Relaxed surfaces of PbLaY3Ge3O13 (P63)

Miller indices refer to the conventional cell with roughly a = 9.6 Å, c = 7.1 Å. A slab's termination, or an adsorbate's site, needn't be the most stable one. Unless it was free, the lattice is the bulk crystal's, which may come from another functional.

A (0001) slab (12 Ge, 4 La, 52 O, 4 Pb and 12 Y atoms), relaxed in r2SCAN with the first 34 atoms held:
84
Lattice="9.6401 0 0 -4.8201 8.3486 0 0 0 29.8467" pbc="T T F"
O 1.468 4.237 12.931
O -1.884 4.959 12.931
O 0.417 7.501 12.931
O 0 0 12.987
Y 7.425 0.015 13.04
Y 1.121 1.91 13.04
Y 5.914 6.423 13.04
O 3.638 1.6 13.094
O 6.436 2.351 13.094
Ge -1.691 3.226 13.052
O 4.386 4.398 13.094
Ge 2.872 5.271 13.052
Ge -1.181 8.2 13.052
O -0.686 2.69 14.385
O 2.833 6.409 14.385
O -2.147 7.598 14.385
La 4.82 2.783 14.915
Pb 0 5.566 14.932
O 6.893 0.782 15.234
O 2.051 1.988 15.234
O 5.516 5.578 15.234
O 0 0 16.543
O 4.403 0.848 16.487
O 6.704 3.389 16.487
O 3.353 4.112 16.487
Ge 6.001 0.148 16.608
Y -1.094 1.926 16.596
Ge 1.948 3.078 16.608
Ge 6.512 5.123 16.608
Y 3.7 6.438 16.596
Y -2.605 8.333 16.596
O 0.434 3.951 16.65
O -1.616 5.998 16.65
O 1.182 6.749 16.65
Pb 0 5.566 7.853
O 7.309 0.509 8.318
O 1.606 1.764 8.318
O 5.545 6.076 8.318
Ge 6.037 0.143 9.436
Ge 1.926 3.049 9.436
O 0.338 3.946 9.391
Ge 6.497 5.157 9.436
O -1.572 6.083 9.391
O 1.234 6.668 9.391
O 4.387 0.659 9.467
O 6.876 3.469 9.467
O 3.197 4.22 9.467
Y 2.123 0.017 9.626
Y 8.564 1.83 9.626
Y 3.773 6.501 9.626
O 0 0 10.005
O 6.855 0.728 10.916
O 2.023 2.048 10.916
O 5.582 5.573 10.916
Pb 4.82 2.783 10.977
La 0 5.566 11.269
O -0.647 2.78 11.723
O 2.736 6.399 11.723
O -2.09 7.519 11.723
O 6.857 0.854 17.981
O 2.131 1.983 17.981
O 5.471 5.511 17.981
Pb 4.82 2.783 18.239
La 0 5.566 18.518
O -0.745 2.775 18.811
O 2.789 6.316 18.811
O -2.044 7.606 18.811
O 0 0 19.862
Y 1.07 1.89 19.995
Y -3.718 6.477 19.995
Y 2.648 8.33 19.995
O 1.584 4.194 20.088
O -1.98 4.88 20.088
O 0.396 7.623 20.088
Ge -1.558 3.219 20.332
Ge 2.811 5.39 20.332
Ge -1.253 8.089 20.332
O 3.439 1.546 20.63
O 6.582 2.205 20.63
O 4.44 4.597 20.63
O -0.461 2.566 21.484
O 2.829 6.667 21.484
O -2.368 7.465 21.484
La 4.82 2.783 21.792

A (11-20) slab (18 Ge, 6 La, 78 O, 6 Pb and 18 Y atoms), relaxed in r2SCAN:
126
Lattice="7.112 0 0 0 16.6972 0 0 0 30.1002" pbc="T T F"
O 1.864 9.282 7.686
La 3.732 10.847 7.796
Pb 3.518 5.397 8.071
O 5.033 9.283 8.268
O 2.172 12.542 8.311
O 5.276 16.579 8.275
O 0.48 2.476 8.543
O 3.459 3.063 8.526
Ge 1.688 8.201 8.94
Y 5.495 1.812 9.027
O 5.253 12.473 9.094
Y 5.376 14.778 9.244
Ge 1.848 3.186 9.329
O 5.253 5.932 9.337
O 1.885 4.941 9.62
Ge 1.846 13.596 9.611
O 0.532 14.803 9.629
O 3.034 7.521 9.783
O 0.381 7.673 9.871
O 3.153 14.778 9.925
Y 5.287 8.333 10.154
O 3.782 10.466 10.442
Y 1.809 16.683 10.375
Ge 5.308 11.424 10.492
O 6.61 10.266 10.699
O 6.763 0.749 10.773
O 3.976 0.794 10.795
O 5.379 3.344 10.813
O 1.907 2.359 10.909
Ge 5.395 5.094 10.854
O 1.573 12.699 11.137
Y 1.781 6.381 11.506
O 5.462 15.101 11.539
Y 1.682 10.374 11.571
Ge 5.369 0.151 11.65
O 6.724 5.676 11.835
O 4.016 5.499 11.89
O 5.345 12.304 12.03
O 1.683 15.806 12.359
O 5.193 8.33 12.51
O 1.735 8.392 12.52
Pb 0.151 2.777 12.6
La 3.669 2.832 12.582
Pb 3.634 13.813 12.577
La 0.095 13.825 12.721
O 1.857 4.399 13.031
O 5.227 0.867 13.22
O 3.077 11.103 13.305
O 0.392 11.226 13.331
Y 5.349 6.441 13.648
Y 5.308 10.225 13.574
O 1.887 1.585 13.829
Ge 1.802 16.548 13.962
O 5.251 4.081 14.123
O 5.356 14.357 14.253
Ge 1.771 11.606 14.377
O 0.445 6.377 14.519
O 3.143 6.419 14.517
Ge 1.81 5.275 14.553
O 1.663 13.33 14.606
Y 1.785 8.342 14.744
O 0.413 15.923 14.829
O 3.107 15.972 14.975
O 6.663 9.074 15.125
O 3.969 9.123 15.271
Y 5.341 0.007 15.356
Ge 5.366 3.074 15.547
O 5.219 11.716 15.495
O 6.699 1.929 15.583
O 4.001 1.971 15.581
Ge 5.327 13.44 15.723
O 1.8 10.689 15.847
O 1.695 4.268 15.977
Ge 5.358 8.498 16.138
O 5.443 6.764 16.271
Y 1.793 1.907 16.453
Y 1.752 14.821 16.526
O 3.948 13.819 16.769
O 6.633 13.943 16.795
O 1.671 7.482 16.88
O 5.413 3.949 17.069
La 3.651 11.221 17.379
La 0.113 5.516 17.518
Pb 3.707 5.572 17.5
Pb 0.078 11.233 17.523
O 1.637 0.019 17.591
O 5.291 16.654 17.581
O 5.239 9.239 17.742
O 1.789 12.742 18.07
O 0.46 2.849 18.21
O 3.168 2.673 18.265
Ge 1.813 8.197 18.45
Y 5.238 14.672 18.529
Y 5.337 1.968 18.594
O 1.906 9.945 18.562
O 5.129 12.347 18.963
Ge 1.839 3.255 19.246
O 5.463 5.989 19.191
O 1.823 5.005 19.287
O 0.42 7.555 19.306
O 3.207 7.599 19.327
O 3.054 14.78 19.401
Ge 1.752 13.622 19.609
Y 5.365 8.363 19.726
O 0.226 14.58 19.658
Y 1.731 0.016 19.947
O 3.937 0.676 20.229
O 6.709 10.268 20.175
O 6.59 0.827 20.318
O 5.441 3.408 20.48
O 4.088 10.242 20.471
Ge 5.402 11.45 20.489
O 1.697 2.417 20.763
Ge 5.404 5.163 20.771
Y 1.82 10.268 20.856
O 1.697 12.572 21.007
Y 1.939 6.536 21.073
Ge 5.244 0.148 21.161
O 7.015 5.286 21.574
O 4.036 5.873 21.558
O 1.72 8.467 21.825
O 5.728 12.504 21.79
O 1.477 15.763 21.833
Pb 7.074 2.951 22.029
La 0.176 14.199 22.305
O 5.42 15.764 22.414

A (0001) slab (12 Ge, 4 La, 52 O, 4 Pb and 12 Y atoms), relaxed in r2SCAN with the first 34 atoms held:
84
Lattice="9.6401 0 0 -4.8201 8.3486 0 0 0 29.3345" pbc="T T F"
O 4.403 0.848 12.948
O 6.704 3.389 12.948
O 3.353 4.112 12.948
O 0 0 13.004
Ge 6.001 0.148 13.069
Y -1.094 1.926 13.057
Ge 1.948 3.078 13.069
O 0.434 3.951 13.111
Ge 6.512 5.123 13.069
O -1.616 5.998 13.111
Y 3.7 6.438 13.057
O 1.182 6.749 13.111
Y -2.605 8.333 13.057
O 6.967 0.751 14.403
O 1.987 1.939 14.403
O 5.506 5.659 14.403
Pb 4.82 2.783 14.949
La 0 5.566 14.932
O -0.696 2.771 15.251
O 2.769 6.36 15.251
O -2.073 7.566 15.251
O 1.468 4.237 16.504
O -1.884 4.959 16.504
O 0.417 7.501 16.504
O 0 0 16.56
Y 7.425 0.015 16.613
Y 1.121 1.91 16.613
Ge -1.691 3.226 16.625
Ge 2.872 5.271 16.625
Y 5.914 6.423 16.613
Ge -1.181 8.2 16.625
O 3.638 1.6 16.667
O 6.436 2.351 16.667
O 4.386 4.398 16.667
Pb 4.82 2.783 7.601
O -0.472 3.139 8.13
La 0 5.566 8.082
O 2.338 6.37 8.13
O -1.866 7.188 8.13
O 3.486 1.641 9.21
O 6.476 2.198 9.21
O 4.498 4.509 9.21
O 0 0 9.289
Ge -1.705 3.19 9.389
Ge 2.91 5.278 9.389
Ge -1.206 8.23 9.389
O 1.58 4.161 9.501
O -2.007 4.9 9.501
O 0.426 7.637 9.501
Y 1.073 1.921 9.672
Y -3.694 6.459 9.672
Y 2.62 8.318 9.672
O -0.804 2.514 10.755
O 3.044 6.395 10.755
O -2.241 7.787 10.755
La 4.82 2.783 11.429
Pb 0 5.566 11.522
O 6.834 0.802 11.65
O 2.097 2.029 11.65
O 5.529 5.518 11.65
O -0.672 2.601 17.873
O 2.904 6.467 17.873
O -2.232 7.63 17.873
O 6.859 0.753 18.723
O 2.043 2.032 18.723
La 4.82 2.783 18.673
O 5.558 5.564 18.723
Pb 0 5.566 19.144
O 0 0 19.857
O 4.43 0.721 19.938
O 6.8 3.476 19.938
O 3.23 4.151 19.938
Y 2.2 0.032 20.03
Y 8.513 1.889 20.03
Y 3.748 6.428 20.03
Ge 6.058 0.153 20.226
Ge 1.924 3.026 20.226
Ge 6.479 5.17 20.226
O 0.309 3.723 20.361
O -1.75 6.22 20.361
O 1.441 6.754 20.361
O 7.136 0.832 21.39
O 1.973 1.753 21.39
O 5.351 5.764 21.39

A (10-12) slab (24 Ge, 8 La, 104 O, 8 Pb and 24 Y atoms), relaxed in r2SCAN with the first 81 atoms held:
168
Lattice="9.6401 0 0 0 18.1487 0 0 0 30.3681" pbc="T T F"
O 4.386 8.949 12.039
O 2.073 14.141 12.153
O 5.254 17.611 12.215
O 1.884 17.031 12.284
O 2.833 11.305 12.439
Ge 7.949 7.854 12.459
Ge 6.768 16.792 12.518
O 0.686 1.54 12.733
O 2.748 3.628 12.766
O 6.436 7.065 12.842
Y 1.121 6.638 12.964
Y 3.726 15.727 12.958
O 3.638 6.374 13.136
O 7.589 2.518 13.239
La 4.82 1.662 13.257
Pb 0 10.743 13.273
O 9.223 14.692 13.28
O 5.516 10.873 13.545
O 0 4.86 13.664
Y 7.425 4.895 13.707
O 4.82 13.935 13.664
Y 7.035 13.941 13.719
Ge 1.181 14.096 13.666
Ge 3.64 4.749 13.782
O 5.237 4.058 13.945
O 8.954 7.883 13.897
O 6.807 16.267 14.191
La 4.82 8.176 14.347
O 1.182 12.505 14.39
Pb 0 17.257 14.363
Y 1.094 3.109 14.467
Y 3.7 12.198 14.461
O 4.124 17.364 14.646
O 8.025 11.814 14.684
O 2.147 15.173 14.657
O 2.936 1.72 14.941
Ge 7.692 2.054 14.93
O 2.051 7.57 14.952
Ge 6.512 10.992 14.988
O 6.288 1.055 15.224
O 2.673 4.717 15.245
O 9.207 1.268 15.311
O 3.353 10.014 15.273
O 6.893 6.46 15.425
O 0.434 9.93 15.486
O 6.704 9.35 15.556
Ge 3.129 0.173 15.731
O 7.654 3.624 15.711
Ge 1.948 9.111 15.789
O 5.506 12.008 16.005
O 7.568 14.095 16.038
O 1.616 17.533 16.113
Y 8.546 8.046 16.23
Y 5.941 17.106 16.236
O 8.458 16.842 16.408
Pb 4.82 3.062 16.544
La 0 12.13 16.528
O 2.769 12.986 16.51
O 4.403 7.011 16.552
O 0.696 3.192 16.817
O 0 6.254 16.936
Ge 6.001 6.415 16.937
O 4.82 15.328 16.936
Y 2.215 6.26 16.99
Y 2.605 15.363 16.978
Ge 8.46 15.217 17.053
O 4.134 0.202 17.168
O 0.417 14.526 17.216
O 1.987 8.586 17.462
La 0 0.495 17.619
Pb 4.82 9.576 17.635
Y 8.52 4.517 17.733
O 6.002 4.824 17.661
Y 5.914 13.577 17.739
O 6.967 7.492 17.928
O 8.944 9.683 17.917
O 3.204 4.133 17.956
O 7.756 12.188 18.212
Ge 2.872 12.522 18.201
O 6.871 18.038 18.224
Ge 1.691 3.311 18.259
Pb 0.393 13.418 8.005
O 4.667 14.825 8.289
O 1.47 4.743 8.707
O 7.179 4.088 8.896
O 0.384 7.247 8.855
O 3.349 7.265 8.987
Ge 1.912 6.37 9.159
Ge 3.356 15.514 9.198
O 2.906 17.158 9.194
O 8.203 13.893 9.329
O 1.824 14.52 9.256
O 7.726 10.891 9.544
Y 8.882 5.095 9.832
Pb 4.738 0.238 9.892
La 0.101 9.147 9.995
O 2.394 10.301 10.038
O 0.489 12.196 9.988
Y 5.885 14.113 9.988
Ge 8.383 12.328 10.243
Ge 6.178 3.737 10.279
O 4.481 4.182 10.27
O 0.416 0.118 10.402
O 4.866 12.268 10.371
O 0.122 3.299 10.58
Y 2.283 3.664 10.57
Y 2.72 12.602 10.667
O 6.211 2.032 10.843
Pb 4.621 6.587 10.835
O 4.075 15.099 10.8
O 1.962 5.901 10.956
La 0.104 15.992 11.049
O 3.115 1.335 11.122
O 8.969 7.007 11.292
Y 8.5 1.771 11.372
O 7.185 4.643 11.435
Y 5.996 10.691 11.379
Ge 1.617 0.513 11.625
Ge 2.852 9.715 11.629
O 6.924 15.274 11.621
O 7.803 9.43 11.724
O 7.466 12.52 11.732
O 8.137 17.672 11.942
O 1.435 8.771 12.039
O 1.506 11.469 18.403
O 8.087 2.297 18.451
O 4.365 11.648 18.548
O 7.551 15.109 18.548
O 1.887 16.852 18.582
O 1.961 1.65 18.749
O 5.11 2.292 18.748
O 2.906 14.079 18.946
Ge 8.058 10.689 19.103
Ge 6.684 1.55 19.193
O 0.727 4.338 19.235
O 2.059 6.968 19.187
Y 3.832 0.288 19.411
O 4.927 7.099 19.529
Y 1.015 9.283 19.459
O 6.533 9.879 19.623
O 8.119 5.5 19.677
O 4.809 16.495 19.757
O 9.161 17.567 19.865
La 4.839 4.599 19.993
O 5.51 13.393 20.045
Y 7.213 7.479 20.125
Y 6.94 16.8 20.096
Ge 1.087 16.903 20.188
Ge 3.387 7.399 20.29
Pb 9.092 13.763 20.321
O 9.193 10.823 20.381
O 9.357 7.847 20.508
O 3.193 9.16 20.503
O 6.108 0.636 20.58
O 6.639 3.333 20.715
Y 0.72 5.9 20.764
Y 3.417 15.315 20.772
La 4.978 11.153 20.875
O 1.04 15.27 20.869
O 2.498 17.533 21.028
Ge 7.634 4.664 21.251
O 3.03 6.058 21.376
O 6.381 5.901 21.515
O 7.449 14.926 21.469
Ge 6.057 13.878 21.707
O 9.09 4.736 22.134
O 6.262 12.231 22.287
O 4.645 14.621 22.366

A (10-11) slab (12 Ge, 4 La, 52 O, 4 Pb and 12 Y atoms), relaxed in r2SCAN with the first 31 atoms held:
84
Lattice="9.6401 0 0 4.8201 10.9672 0 0 0 27.1318" pbc="T T F"
Ge 6.768 1.766 11.374
O 6.893 10.095 11.816
Y 10.734 6.611 11.902
Y 3.726 0.882 12.112
O 12.313 8.378 12.165
Ge 7.692 5.742 12.658
O 14.043 10.958 12.728
O 2.936 5.426 12.768
O 7.654 7.473 12.935
Pb 9.64 2.761 12.996
O 6.807 1.765 13.127
O 4.124 2.947 13.234
O 6.288 4.876 13.237
O 9.207 5.105 13.257
O 9.64 10.349 13.32
Ge 6.001 10.503 13.273
Y 11.855 10.371 13.37
O 2.147 0.86 13.898
Pb 4.82 7.186 13.899
Ge 3.129 4.185 13.984
O 10.336 7.391 14.12
O 6.002 9.201 14.439
O 1.616 3.547 14.584
Y 8.52 8.929 14.599
Y 5.941 3.176 14.829
O 12.845 8.629 14.926
O 8.458 2.975 15.071
O 4.134 4.642 15.347
O 7.568 0.243 15.538
Ge 11.332 7.935 15.461
La 9.64 5.056 15.69
O 9.647 9.632 7.774
Pb 4.925 2.589 8.486
O 10.061 2.776 8.676
Ge 8.328 10.202 8.667
O 6.733 9.708 8.94
O 6.266 4.172 8.976
O 3.257 3.769 9.396
Y 8.4 4.192 9.451
O 13.246 9.28 9.6
Y 10.928 9.457 9.739
Ge 1.63 3.28 9.854
O 9.1 10.917 10.032
O 12.455 6.53 10.241
La 9.7 0.312 10.279
O 9.605 8.018 10.547
O 8.192 2.387 10.593
O 10.36 4.576 10.655
O 5.231 2.355 10.784
Ge 3.676 7.943 10.751
O 1.841 1.815 10.854
O 7.634 5.745 10.875
Y 7.411 8.148 10.889
O 6.964 0.061 10.997
La 4.706 4.862 11.063
O 5.299 7.396 11.106
O 8.077 7.014 15.69
O 4.813 1.728 15.901
O 10.322 9.276 15.906
Y 2.583 1.635 16.177
Ge 8.471 1.592 16.2
O 6.978 4.643 16.307
O 7.831 10.317 16.28
O 10.04 0.939 16.486
O 11.426 6.624 16.613
O 5.263 7.003 16.667
Ge 6.918 6.376 16.839
La 4.701 9.512 16.95
Y 5.84 0.163 17.095
O 1.762 3.751 17.205
O 7.381 1.96 17.531
Y 3.726 5.31 17.506
O 12.259 9.496 17.973
Ge 7.762 10.344 18.098
O 2.901 1.116 18.253
O 7.788 6.084 18.314
Y 7.155 3.967 18.544
O 6.37 9.41 18.492
O 5.135 4.341 18.59
O 9.413 9.92 18.611
Ge 10.88 4.089 18.844
Pb 10.795 8.179 18.897
O 9.332 3.628 19.268
O 11.925 5.316 19.346

A (0001) slab (24 Ge, 8 La, 104 O, 8 Pb and 24 Y atoms), relaxed in r2SCAN with the first 68 atoms held:
168
Lattice="9.6401 0 0 0 16.6972 0 0 0 29.8811" pbc="T T F"
O 4.403 0.848 12.948
O 6.704 3.389 12.948
O 3.353 4.112 12.948
O 9.223 9.196 12.948
O 1.884 11.738 12.948
O 8.173 12.46 12.948
O 0 0 13.004
O 4.82 8.349 13.004
Ge 6.001 0.148 13.069
Y 8.546 1.926 13.057
Ge 1.948 3.078 13.069
O 0.434 3.951 13.111
Ge 6.512 5.123 13.069
O 8.025 5.998 13.111
Y 3.7 6.438 13.057
O 1.182 6.749 13.111
Y 7.035 8.333 13.057
Ge 1.181 8.497 13.069
Y 3.726 10.274 13.057
Ge 6.768 11.426 13.069
O 5.254 12.299 13.111
Ge 1.691 13.471 13.069
O 3.204 14.346 13.111
Y 8.52 14.787 13.057
O 6.002 15.097 13.111
Y 2.215 16.682 13.057
O 6.967 0.751 14.403
O 1.987 1.939 14.403
O 5.506 5.659 14.403
O 2.147 9.099 14.403
O 6.807 10.288 14.403
O 0.686 14.007 14.403
Pb 4.82 2.783 14.949
La 0 5.566 14.932
Pb 0 11.131 14.949
La 4.82 13.914 14.932
O 8.944 2.771 15.251
O 2.769 6.36 15.251
O 7.568 7.566 15.251
O 4.124 11.119 15.251
O 7.589 14.709 15.251
O 2.748 15.915 15.251
O 1.468 4.237 16.504
O 7.756 4.959 16.504
O 0.417 7.501 16.504
O 6.288 12.586 16.504
O 2.936 13.308 16.504
O 5.237 15.85 16.504
O 0 0 16.56
Y 7.425 0.015 16.613
Y 1.121 1.91 16.613
Ge 7.949 3.226 16.625
Ge 2.872 5.271 16.625
Y 5.914 6.423 16.613
Ge 8.46 8.2 16.625
O 4.82 8.349 16.56
Y 2.605 8.364 16.613
Y 5.941 10.259 16.613
Ge 3.129 11.575 16.625
Ge 7.692 13.619 16.625
Y 1.094 14.772 16.613
Ge 3.64 16.549 16.625
O 3.638 1.6 16.667
O 6.436 2.351 16.667
O 4.386 4.398 16.667
O 8.458 9.948 16.667
O 1.616 10.699 16.667
O 9.207 12.747 16.667
Pb 0.024 11.084 7.817
La 4.863 13.94 8.049
O 4.396 11.381 8.144
O 7.189 14.741 8.104
O 2.671 6.612 8.214
O 2.976 15.468 8.19
O 7.096 8.068 8.335
O 8.686 2.177 8.442
O 9.351 12.91 9.146
O 3.26 1.529 9.304
O 4.472 4.697 9.348
O 1.704 10.599 9.255
Ge 2.837 5.362 9.376
O 8.466 10.135 9.432
Ge 3.234 11.503 9.446
O 6.437 12.496 9.427
Ge 7.733 13.664 9.384
Ge 3.615 16.549 9.448
Ge 8.371 8.276 9.478
O 2.917 13.209 9.518
O 5.27 15.959 9.507
Y 7.501 0.11 9.621
Ge 7.776 3.172 9.557
O 7.54 4.891 9.566
O 0.341 7.751 9.55
Y 5.937 10.128 9.605
O 0.09 16.562 9.554
Y 0.952 1.949 9.66
O 6.33 2.174 9.732
O 1.696 4.078 9.671
Y 5.879 6.511 9.66
Y 2.529 8.239 9.674
O 4.691 8.41 9.653
Y 1.212 14.767 9.701
O 7.801 14.688 10.795
La 4.512 2.958 10.904
O 2.81 6.376 10.902
O 7.461 7.75 10.91
O 4.113 10.961 10.859
O 2.761 15.907 10.89
O 8.879 2.801 10.957
Pb 9.617 5.444 11.094
La 0.018 11.077 11.359
Pb 4.844 13.976 11.417
O 2.011 1.929 11.741
O 2.005 9.266 11.723
O 6.916 10.341 11.703
O 0.673 13.841 11.695
O 7.123 0.547 11.787
O 5.486 5.677 11.754
O 4.127 10.96 17.935
O 7.761 14.79 17.936
O 8.93 2.849 18.04
O 2.727 6.356 18.006
O 7.669 7.442 18.009
O 2.586 16.062 17.951
Pb 9.591 5.677 18.287
La 4.763 2.77 18.456
La 0.011 11.191 18.585
O 6.793 0.849 18.812
O 5.542 5.495 18.831
O 1.951 9.061 18.778
O 7.026 10.378 18.823
O 0.789 13.745 18.774
O 2.021 2.071 18.875
Pb 4.977 13.82 18.955
O 4.905 8.368 19.705
O 9.537 0.091 19.982
Y 8.44 1.887 20.016
Y 7.049 8.434 20.035
Y 3.768 10.255 20.01
Y 8.651 14.688 20.009
Y 3.726 6.648 20.069
Y 2.101 16.527 20.106
O 4.459 0.828 20.24
O 1.981 11.733 20.173
O 8.141 12.468 20.157
Ge 1.805 13.477 20.249
O 3.245 14.489 20.239
Ge 6.083 0.094 20.264
Ge 1.267 8.473 20.288
O 9.276 8.985 20.32
Ge 2.02 2.874 20.431
O 6.509 3.438 20.449
O 3.382 3.984 20.387
Ge 6.284 5.177 20.392
Ge 6.81 11.346 20.353
O 5.192 12.032 20.38
O 6.379 15.105 20.423
O 1.264 6.618 20.465
O 7.864 6.033 20.626
O 0.39 3.606 20.824
O 2.63 8.691 21.334
O 0.831 14.476 21.302
O 6.862 1.03 21.541
O 5.234 5.919 21.537
O 6.771 10.031 21.479
O 2.275 1.614 21.599
La 9.627 5.535 21.832
Pb 4.878 2.332 21.995
